Relaxed structures: Fm-3m Al(110) on Pnma BaCu2Se2(100)

8 cells of Al(110) on 2 of BaCu2Se2(100), with [1-1-4] along [010]; the film is strained by +2.7% and −2.3% in the plane and +0.4% along its normal. The learned potential PET-MAD placed the film on the substrate, for up to three pairs of terminations. DFT then relaxed up to 6 Å on each side of the interface, with the rest of the substrate held and the rest of the film rigid, and the same atoms of each slab alone.

The interface (Al72Ba20Cu40Se40), relaxed in r2SCAN+rVV10:
172
Lattice="-8.3507 0 0 -4.1754 -10.7516 0 0 0 50.4" pbc="T T F"
Se -9.396 -5.783 7.379
Se -5.22 -5.783 7.379
Ba -7.31 -3.663 8.212
Ba -3.134 -3.663 8.212
Ba -9.395 -8.702 8.489
Ba -5.22 -8.702 8.489
Se -7.307 -0.394 8.944
Se -3.131 -0.394 8.944
Cu -9.406 -5.797 9.808
Cu -5.231 -5.797 9.808
Cu -5.22 -1.178 10.009
Cu -1.044 -1.178 10.009
Se -7.307 -7.181 10.511
Se -3.132 -7.181 10.511
Se -9.395 -3.534 10.832
Se -5.219 -3.534 10.832
Cu -11.483 -9.634 11.096
Cu -7.307 -9.634 11.096
Cu -7.312 -4.864 11.405
Cu -3.137 -4.864 11.405
Se -9.396 -10.357 12.11
Se -5.221 -10.357 12.11
Ba -7.307 -1.906 12.92
Ba -3.131 -1.906 12.92
Ba -9.395 -7.282 13.084
Ba -5.219 -7.282 13.084
Se -7.307 -4.955 13.866
Se -3.131 -4.955 13.866
Cu -9.395 -10.286 14.64
Cu -5.219 -10.286 14.64
Cu -9.395 -4.179 14.856
Cu -5.219 -4.179 14.856
Se -11.482 -8.93 15.174
Se -7.307 -8.93 15.174
Se -5.219 -1.822 15.586
Se -1.044 -1.822 15.586
Cu -7.307 -6.573 15.903
Cu -3.131 -6.573 15.903
Cu -7.307 -0.466 16.119
Cu -3.131 -0.466 16.119
Se -9.395 -5.796 16.894
Se -5.219 -5.796 16.894
Ba -7.307 -3.469 17.676
Ba -3.131 -3.469 17.676
Ba -9.395 -8.845 17.839
Ba -5.219 -8.845 17.839
Se -7.307 -0.42 18.621
Se -3.131 -0.42 18.621
Cu -9.395 -5.842 19.396
Cu -5.219 -5.842 19.396
Cu -5.219 -1.197 19.612
Cu -1.044 -1.197 19.612
Se -7.307 -7.198 19.929
Se -3.131 -7.198 19.929
Se -9.395 -3.554 20.341
Se -5.219 -3.554 20.341
Cu -11.482 -9.554 20.659
Cu -7.307 -9.554 20.659
Cu -7.307 -4.91 20.874
Cu -3.131 -4.91 20.874
Se -9.395 -10.331 21.649
Se -5.219 -10.331 21.649
Ba -7.307 -1.906 22.431
Ba -3.131 -1.906 22.431
Ba -9.395 -7.282 22.594
Ba -5.219 -7.282 22.594
Se -7.307 -4.955 23.376
Se -3.131 -4.955 23.376
Cu -9.395 -10.286 24.151
Cu -5.219 -10.286 24.151
Cu -9.395 -4.179 24.367
Cu -5.219 -4.179 24.367
Se -11.482 -8.93 24.684
Se -7.307 -8.93 24.684
Se -5.219 -1.822 25.096
Se -1.044 -1.822 25.096
Cu -7.305 -6.627 25.405
Cu -3.183 -6.62 25.409
Cu -7.294 -0.46 25.622
Cu -3.103 -0.451 25.646
Se -9.42 -5.87 26.272
Se -5.252 -5.83 26.366
Ba -7.393 -3.51 27.044
Ba -3.16 -3.493 27.049
Ba -9.325 -8.881 27.41
Ba -5.146 -8.854 27.435
Se -7.173 -0.445 28.184
Se -2.958 -0.412 28.273
Cu -9.387 -5.914 28.74
Cu -5.204 -5.844 28.884
Se -3.114 -7.048 29.309
Se -7.331 -7.029 29.392
Se -5.36 -3.406 29.389
Se -9.569 -3.654 29.492
Cu -0.805 -1.034 29.451
Cu -4.961 -0.902 29.526
Cu -6.6 -10.389 30.781
Cu -7.044 -0.609 30.849
Cu -7.715 -3.133 30.859
Cu -4.321 -4.817 31.006
Al -4.199 -9.398 31.735
Al -7.65 -8.093 31.651
Al -8.89 -10.663 31.763
Al -3.03 -6.786 31.751
Al -6.702 -5.395 31.807
Al -2.011 -4.07 31.817
Al -5.556 -2.576 31.821
Al -0.923 -1.335 31.893
Al -6.443 -10.047 33.248
Al -10.058 -8.674 33.171
Al -5.392 -7.381 33.206
Al -9.04 -6.081 33.15
Al -3.277 -2 33.182
Al -7.966 -3.381 33.287
Al -6.979 -0.607 33.316
Al -4.375 -4.702 33.36
Al -8.775 -10.734 34.619
Al -4.096 -9.382 34.651
Al -7.74 -8.062 34.652
Al -3.045 -6.707 34.674
Al -6.708 -5.381 34.685
Al -2.001 -4.032 34.671
Al -5.668 -2.663 34.674
Al -0.955 -1.333 34.677
Al -6.433 -10.081 36.079
Al -10.08 -8.727 36.065
Al -5.411 -7.395 36.079
Al -9.06 -6.043 36.068
Al -4.369 -4.689 36.122
Al -8.005 -3.359 36.097
Al -3.32 -2.005 36.063
Al -6.963 -0.641 36.094
Al -8.79 -10.748 37.509
Al -4.093 -9.405 37.509
Al -7.747 -8.06 37.509
Al -3.049 -6.717 37.509
Al -6.703 -5.373 37.509
Al -2.006 -4.029 37.509
Al -5.659 -2.685 37.509
Al -0.962 -1.341 37.509
Al -6.442 -10.077 38.942
Al -10.095 -8.733 38.942
Al -5.398 -7.389 38.942
Al -9.052 -6.045 38.942
Al -4.354 -4.701 38.942
Al -8.008 -3.357 38.942
Al -3.31 -2.014 38.942
Al -6.964 -0.669 38.942
Al -4.092 -9.408 40.321
Al -7.745 -8.064 40.321
Al -3.048 -6.72 40.321
Al -6.701 -5.376 40.321
Al -2.004 -4.032 40.321
Al -5.658 -2.688 40.321
Al -0.96 -1.344 40.321
Al -4.614 0 40.321
Al -6.442 -10.084 41.791
Al -10.096 -8.74 41.791
Al -5.399 -7.396 41.791
Al -9.052 -6.052 41.791
Al -4.355 -4.708 41.791
Al -8.008 -3.364 41.791
Al -3.311 -2.021 41.791
Al -6.964 -0.676 41.791
Al -4.095 -9.413 43.116
Al -7.748 -8.069 43.116
Al -3.051 -6.725 43.116
Al -6.704 -5.381 43.116
Al -2.007 -4.037 43.116
Al -5.66 -2.693 43.116
Al -0.963 -1.349 43.116
Al -4.617 -0.005 43.116

The strained slab of Fm-3m Al(110) alone (Al72), relaxed in r2SCAN+rVV10:
72
Lattice="-8.3507 0 0 -4.1754 -10.7516 0 0 0 25.6" pbc="T T F"
Al -4.082 -9.409 7.128
Al -7.736 -8.065 7.128
Al -3.038 -6.721 7.128
Al -6.692 -5.377 7.128
Al -1.994 -4.033 7.128
Al -5.648 -2.689 7.128
Al -0.951 -1.345 7.128
Al -4.604 -0.001 7.128
Al -6.431 -10.081 8.503
Al -10.084 -8.737 8.503
Al -5.387 -7.393 8.503
Al -9.04 -6.049 8.503
Al -4.343 -4.705 8.503
Al -7.997 -3.361 8.503
Al -3.299 -2.017 8.503
Al -6.953 -0.673 8.503
Al -4.082 -9.408 9.949
Al -7.735 -8.064 9.949
Al -3.038 -6.72 9.949
Al -6.691 -5.376 9.949
Al -1.994 -4.032 9.949
Al -5.648 -2.688 9.949
Al -0.95 -1.344 9.949
Al -4.604 0 9.949
Al -6.43 -10.079 11.346
Al -10.084 -8.735 11.346
Al -5.386 -7.391 11.346
Al -9.04 -6.047 11.346
Al -4.343 -4.703 11.346
Al -7.996 -3.359 11.346
Al -3.299 -2.015 11.346
Al -6.952 -0.671 11.346
Al -8.778 -10.749 12.793
Al -4.081 -9.405 12.793
Al -7.734 -8.062 12.793
Al -3.037 -6.718 12.793
Al -6.691 -5.374 12.793
Al -1.993 -4.03 12.793
Al -5.647 -2.686 12.793
Al -0.95 -1.342 12.793
Al -6.43 -10.078 14.226
Al -10.083 -8.734 14.226
Al -5.386 -7.39 14.226
Al -9.039 -6.046 14.226
Al -4.342 -4.702 14.226
Al -7.996 -3.358 14.226
Al -3.298 -2.014 14.226
Al -6.952 -0.67 14.226
Al -4.08 -9.409 15.606
Al -7.733 -8.065 15.606
Al -3.036 -6.721 15.606
Al -6.689 -5.377 15.606
Al -1.992 -4.033 15.606
Al -5.646 -2.689 15.606
Al -0.948 -1.345 15.606
Al -4.602 -0.001 15.606
Al -6.43 -10.085 17.075
Al -10.084 -8.741 17.075
Al -5.386 -7.397 17.075
Al -9.04 -6.053 17.075
Al -4.343 -4.709 17.075
Al -7.996 -3.365 17.075
Al -3.299 -2.022 17.075
Al -6.952 -0.678 17.075
Al -4.083 -9.414 18.4
Al -7.736 -8.07 18.4
Al -3.039 -6.726 18.4
Al -6.692 -5.382 18.4
Al -1.995 -4.038 18.4
Al -5.648 -2.694 18.4
Al -0.951 -1.35 18.4
Al -4.604 -0.006 18.4

The interface (Al72Ba20Cu40Se40), relaxed in r2SCAN+rVV10:
172
Lattice="-8.3507 0 0 -4.1754 -10.7516 0 0 0 50.4" pbc="T T F"
Ba -9.398 -7.001 7.273
Ba -5.223 -7.001 7.273
Se -7.309 -4.762 7.569
Se -3.133 -4.762 7.569
Cu -9.398 -3.723 8.063
Cu -5.223 -3.723 8.063
Cu -9.392 -10.184 8.764
Cu -5.216 -10.184 8.764
Se -11.483 -8.909 8.819
Se -7.307 -8.909 8.819
Se -5.22 -1.737 9.323
Se -1.045 -1.737 9.323
Cu -7.31 -6.393 9.605
Cu -3.134 -6.393 9.605
Cu -7.306 -0.539 9.888
Cu -3.131 -0.539 9.888
Se -9.397 -5.832 10.675
Se -5.221 -5.832 10.675
Ba -7.309 -3.454 11.345
Ba -3.134 -3.454 11.345
Ba -9.395 -8.842 11.714
Ba -5.22 -8.842 11.714
Se -7.307 -0.42 12.378
Se -3.131 -0.42 12.378
Cu -9.395 -5.842 13.152
Cu -5.219 -5.842 13.152
Cu -5.219 -1.197 13.368
Cu -1.044 -1.197 13.368
Se -7.307 -7.198 13.686
Se -3.131 -7.198 13.686
Se -9.395 -3.554 14.098
Se -5.219 -3.554 14.098
Cu -11.482 -9.554 14.415
Cu -7.307 -9.554 14.415
Cu -7.307 -4.91 14.631
Cu -3.131 -4.91 14.631
Se -9.395 -10.331 15.406
Se -5.219 -10.331 15.406
Ba -7.307 -1.906 16.188
Ba -3.131 -1.906 16.188
Ba -9.395 -7.282 16.351
Ba -5.219 -7.282 16.351
Se -7.307 -4.955 17.133
Se -3.131 -4.955 17.133
Cu -9.395 -10.286 17.908
Cu -5.219 -10.286 17.908
Cu -9.395 -4.179 18.124
Cu -5.219 -4.179 18.124
Se -11.482 -8.93 18.441
Se -7.307 -8.93 18.441
Se -5.219 -1.822 18.853
Se -1.044 -1.822 18.853
Cu -7.307 -6.573 19.171
Cu -3.131 -6.573 19.171
Cu -7.307 -0.466 19.387
Cu -3.131 -0.466 19.387
Se -9.395 -5.796 20.161
Se -5.219 -5.796 20.161
Ba -7.307 -3.469 20.943
Ba -3.131 -3.469 20.943
Ba -9.395 -8.845 21.107
Ba -5.219 -8.845 21.107
Se -7.307 -0.42 21.888
Se -3.131 -0.42 21.888
Cu -9.395 -5.842 22.663
Cu -5.219 -5.842 22.663
Cu -5.219 -1.197 22.879
Cu -1.044 -1.197 22.879
Se -7.307 -7.198 23.196
Se -3.131 -7.198 23.196
Se -9.395 -3.554 23.608
Se -5.219 -3.554 23.608
Cu -11.482 -9.554 23.926
Cu -7.307 -9.554 23.926
Cu -7.307 -4.91 24.142
Cu -3.131 -4.91 24.142
Se -9.391 -10.362 24.786
Se -5.218 -10.364 24.816
Ba -7.275 -1.766 25.753
Ba -3.119 -1.743 25.777
Ba -9.383 -7.591 26.149
Ba -5.253 -7.547 26.072
Se -7.296 -5.146 26.544
Se -3.1 -5.15 26.54
Cu -5.193 -4.174 26.913
Cu -9.368 -4.107 26.931
Cu -5.38 -10.54 28.046
Se -11.588 -9.468 27.963
Se -7.411 -9.42 28.16
Se -5.077 -2.195 28.325
Se -0.933 -2.147 28.366
Cu -9.481 -10.559 28.476
Se -9.293 -6.825 29.569
Ba -2.967 -4.301 29.57
Ba -7.158 -4.19 29.559
Cu -7.6 -0.403 29.721
Se -5.209 -6.846 29.911
Cu -11.402 -8.061 29.959
Cu -8.486 -9.193 30.508
Cu -5.463 -0.987 30.825
Al -10.972 -9.719 31.736
Al -6.364 -8.293 31.706
Al -3.266 -0.246 31.808
Al -10.01 -6.949 31.869
Al -7.916 -1.593 31.877
Al -5.268 -5.587 32.068
Al -4.475 -2.905 32.105
Al -9.055 -4.19 32.212
Al -5.068 -10.279 33.16
Al -8.692 -8.924 33.212
Al -4 -7.673 33.278
Al -7.649 -6.29 33.295
Al -2.995 -4.958 33.347
Al -2.01 -2.178 33.321
Al -6.706 -3.62 33.421
Al -5.623 -0.866 33.399
Al -11.086 -9.615 34.702
Al -6.385 -8.306 34.708
Al -10.041 -6.973 34.736
Al -7.981 -1.539 34.737
Al -3.255 -0.158 34.687
Al -5.345 -5.615 34.815
Al -9.028 -4.234 34.844
Al -4.32 -2.912 34.796
Al -5.09 -10.292 36.117
Al -8.748 -8.96 36.155
Al -4.054 -7.629 36.151
Al -7.712 -6.285 36.158
Al -3.012 -4.931 36.181
Al -6.663 -3.572 36.2
Al -1.979 -2.209 36.157
Al -5.615 -0.878 36.169
Al -11.099 -9.632 37.598
Al -6.401 -8.288 37.598
Al -10.055 -6.944 37.598
Al -5.357 -5.6 37.598
Al -9.011 -4.256 37.598
Al -4.314 -2.913 37.598
Al -7.967 -1.569 37.598
Al -3.27 -0.225 37.598
Al -5.097 -10.305 39.031
Al -8.75 -8.961 39.031
Al -4.053 -7.617 39.031
Al -7.706 -6.273 39.031
Al -3.009 -4.929 39.031
Al -6.662 -3.585 39.031
Al -1.965 -2.241 39.031
Al -5.619 -0.897 39.031
Al -11.097 -9.636 40.411
Al -6.4 -8.292 40.411
Al -10.054 -6.948 40.411
Al -5.356 -5.604 40.411
Al -9.01 -4.26 40.411
Al -4.312 -2.916 40.411
Al -7.966 -1.572 40.411
Al -3.269 -0.228 40.411
Al -5.097 -10.312 41.88
Al -8.751 -8.968 41.88
Al -4.053 -7.624 41.88
Al -7.707 -6.28 41.88
Al -3.009 -4.936 41.88
Al -6.663 -3.592 41.88
Al -1.966 -2.248 41.88
Al -5.619 -0.904 41.88
Al -11.1 -9.641 43.205
Al -6.403 -8.297 43.205
Al -10.056 -6.953 43.205
Al -5.359 -5.609 43.205
Al -9.012 -4.265 43.205
Al -4.315 -2.921 43.205
Al -7.969 -1.577 43.205
Al -3.271 -0.233 43.205

The interface (Al72Ba20Cu40Se40), relaxed in r2SCAN+rVV10:
172
Lattice="-8.3507 0 0 -4.1754 -10.7516 0 0 0 50.4" pbc="T T F"
Cu -9.395 -10.181 7.261
Cu -5.22 -10.181 7.261
Se -11.483 -9.019 7.355
Se -7.308 -9.019 7.355
Cu -9.4 -4.05 7.642
Cu -5.224 -4.05 7.642
Se -5.22 -1.803 7.823
Se -1.045 -1.803 7.823
Cu -7.307 -6.863 8.323
Cu -3.132 -6.863 8.323
Cu -7.308 -0.526 8.412
Cu -3.133 -0.526 8.412
Se -9.395 -5.876 8.993
Se -5.219 -5.876 8.993
Ba -7.31 -3.437 10.026
Ba -3.135 -3.437 10.026
Ba -9.395 -8.916 10.153
Ba -5.22 -8.916 10.153
Se -7.307 -0.421 10.934
Se -3.132 -0.421 10.934
Cu -9.398 -5.868 11.672
Cu -5.222 -5.868 11.672
Cu -5.219 -1.197 11.878
Cu -1.044 -1.197 11.878
Se -7.307 -7.198 12.195
Se -3.131 -7.198 12.195
Se -9.395 -3.554 12.607
Se -5.219 -3.554 12.607
Cu -11.482 -9.554 12.924
Cu -7.307 -9.554 12.924
Cu -7.307 -4.91 13.14
Cu -3.131 -4.91 13.14
Se -9.395 -10.331 13.915
Se -5.219 -10.331 13.915
Ba -7.307 -1.906 14.697
Ba -3.131 -1.906 14.697
Ba -9.395 -7.282 14.86
Ba -5.219 -7.282 14.86
Se -7.307 -4.955 15.642
Se -3.131 -4.955 15.642
Cu -9.395 -10.286 16.417
Cu -5.219 -10.286 16.417
Cu -9.395 -4.179 16.633
Cu -5.219 -4.179 16.633
Se -11.482 -8.93 16.95
Se -7.307 -8.93 16.95
Se -5.219 -1.822 17.362
Se -1.044 -1.822 17.362
Cu -7.307 -6.573 17.68
Cu -3.131 -6.573 17.68
Cu -7.307 -0.466 17.896
Cu -3.131 -0.466 17.896
Se -9.395 -5.796 18.67
Se -5.219 -5.796 18.67
Ba -7.307 -3.469 19.452
Ba -3.131 -3.469 19.452
Ba -9.395 -8.845 19.616
Ba -5.219 -8.845 19.616
Se -7.307 -0.42 20.398
Se -3.131 -0.42 20.398
Cu -9.395 -5.842 21.172
Cu -5.219 -5.842 21.172
Cu -5.219 -1.197 21.388
Cu -1.044 -1.197 21.388
Se -7.307 -7.198 21.706
Se -3.131 -7.198 21.706
Se -9.395 -3.554 22.118
Se -5.219 -3.554 22.118
Cu -11.482 -9.554 22.435
Cu -7.307 -9.554 22.435
Cu -7.307 -4.91 22.651
Cu -3.131 -4.91 22.651
Se -9.395 -10.331 23.426
Se -5.219 -10.331 23.426
Ba -7.307 -1.906 24.208
Ba -3.131 -1.906 24.208
Ba -9.386 -7.266 24.373
Ba -5.215 -7.27 24.368
Se -7.301 -4.937 25.133
Se -3.127 -4.942 25.12
Cu -9.392 -10.285 25.924
Cu -5.215 -10.287 25.915
Cu -9.396 -4.182 26.161
Cu -5.204 -4.242 26.204
Se -11.465 -8.901 26.444
Se -7.288 -8.92 26.475
Se -5.229 -1.842 26.875
Se -1.085 -1.817 26.893
Cu -7.276 -6.541 27.189
Cu -3.131 -6.53 27.189
Cu -7.341 -0.475 27.275
Cu -3.19 -0.47 27.382
Se -9.384 -5.73 28.139
Se -5.199 -5.785 28.207
Ba -7.294 -3.484 28.98
Ba -5.154 -8.842 29.111
Ba -9.364 -8.702 29.085
Ba -3.111 -3.496 29.051
Se -7.154 -0.365 29.725
Se -3.177 -0.342 29.893
Al -6.509 -6.861 31.904
Al -10.118 -5.518 31.931
Al -4.399 -1.486 31.929
Al -7.452 -9.546 32.007
Al -11.203 -8.114 32.018
Al -5.406 -4.133 31.958
Al -9.132 -2.862 32.021
Al -8.042 -0.205 31.954
Al -9.836 -10.21 33.292
Al -5.136 -8.895 33.276
Al -8.823 -7.53 33.305
Al -4.147 -6.153 33.34
Al -7.772 -4.856 33.313
Al -3.09 -3.489 33.325
Al -6.742 -2.148 33.351
Al -2.028 -0.82 33.383
Al -6.478 -6.885 34.736
Al -7.508 -9.518 34.796
Al -11.166 -8.19 34.771
Al -10.127 -5.511 34.779
Al -5.433 -4.147 34.764
Al -9.079 -2.849 34.792
Al -4.388 -1.489 34.798
Al -8.024 -0.123 34.795
Al -9.873 -10.208 36.169
Al -5.169 -8.853 36.177
Al -8.816 -7.519 36.17
Al -4.13 -6.184 36.168
Al -7.777 -4.848 36.166
Al -3.086 -3.5 36.172
Al -6.732 -2.157 36.187
Al -2.034 -0.811 36.188
Al -7.516 -9.544 37.615
Al -11.169 -8.2 37.615
Al -6.472 -6.856 37.615
Al -10.125 -5.512 37.615
Al -5.428 -4.168 37.615
Al -9.082 -2.824 37.615
Al -4.384 -1.48 37.615
Al -8.038 -0.136 37.615
Al -9.865 -10.216 39.048
Al -5.167 -8.873 39.048
Al -8.821 -7.529 39.048
Al -4.123 -6.185 39.048
Al -7.777 -4.841 39.048
Al -3.08 -3.497 39.048
Al -6.733 -2.153 39.048
Al -2.036 -0.809 39.048
Al -7.515 -9.547 40.427
Al -11.168 -8.203 40.427
Al -6.471 -6.859 40.427
Al -10.124 -5.515 40.427
Al -5.427 -4.171 40.427
Al -9.08 -2.827 40.427
Al -4.383 -1.483 40.427
Al -8.037 -0.139 40.427
Al -9.865 -10.223 41.897
Al -5.168 -8.88 41.897
Al -8.821 -7.536 41.897
Al -4.124 -6.192 41.897
Al -7.777 -4.848 41.897
Al -3.08 -3.504 41.897
Al -6.734 -2.16 41.897
Al -2.036 -0.816 41.897
Al -7.517 -9.552 43.222
Al -11.171 -8.208 43.222
Al -6.474 -6.864 43.222
Al -10.127 -5.52 43.222
Al -5.43 -4.177 43.222
Al -9.083 -2.833 43.222
Al -4.386 -1.489 43.222
Al -8.039 -0.145 43.222
